Relaxed structures: Au2InBi2

In Au2InBi2, every Bi atom was replaced by Sn or Sb. Each began in the structure of Au2InBi2, and the atoms and the lattice relaxed within its symmetry.

Au2InSn2 (P63/mmc), relaxed in r2SCAN (VASP):
{"group": "P6_3/mmc", "cell": {"a": 4.576, "c": 13.158}, "sites": [["Au", "4f", "1/3", "2/3", 0.143], ["In", "2b", 0, 0, 0.25], ["Sn", "4f", "1/3", "2/3", 0.573]]}

Au2InSn2 (P63/mmc), relaxed in PBEsol (VASP):
{"group": "P6_3/mmc", "cell": {"a": 4.548, "c": 13.057}, "sites": [["Au", "4f", "1/3", "2/3", 0.1434], ["In", "2b", 0, 0, 0.25], ["Sn", "4f", "1/3", "2/3", 0.5738]]}

Au2InSb2 (P63/mmc), relaxed in PBEsol (VASP):
{"group": "P6_3/mmc", "cell": {"a": 4.631, "c": 12.909}, "sites": [["Au", "4f", "1/3", "2/3", 0.1431], ["In", "2b", 0, 0, 0.25], ["Sb", "4f", "1/3", "2/3", 0.5788]]}

Au2InSb2 (P63/mmc), held on the lattice of Au2InBi2, relaxed in r2SCAN (VASP):
{"group": "P6_3/mmc", "cell": {"a": 4.746, "c": 13.488}, "sites": [["Au", "4f", "1/3", "2/3", 0.1441], ["In", "2b", 0, 0, 0.25], ["Sb", "4f", "1/3", "2/3", 0.5771]]}

Au2InSb2 (P63/mmc), held on the lattice of Au2InBi2, relaxed in PBEsol (VASP):
{"group": "P6_3/mmc", "cell": {"a": 4.722, "c": 13.273}, "sites": [["Au", "4f", "1/3", "2/3", 0.1438], ["In", "2b", 0, 0, 0.25], ["Sb", "4f", "1/3", "2/3", 0.5769]]}
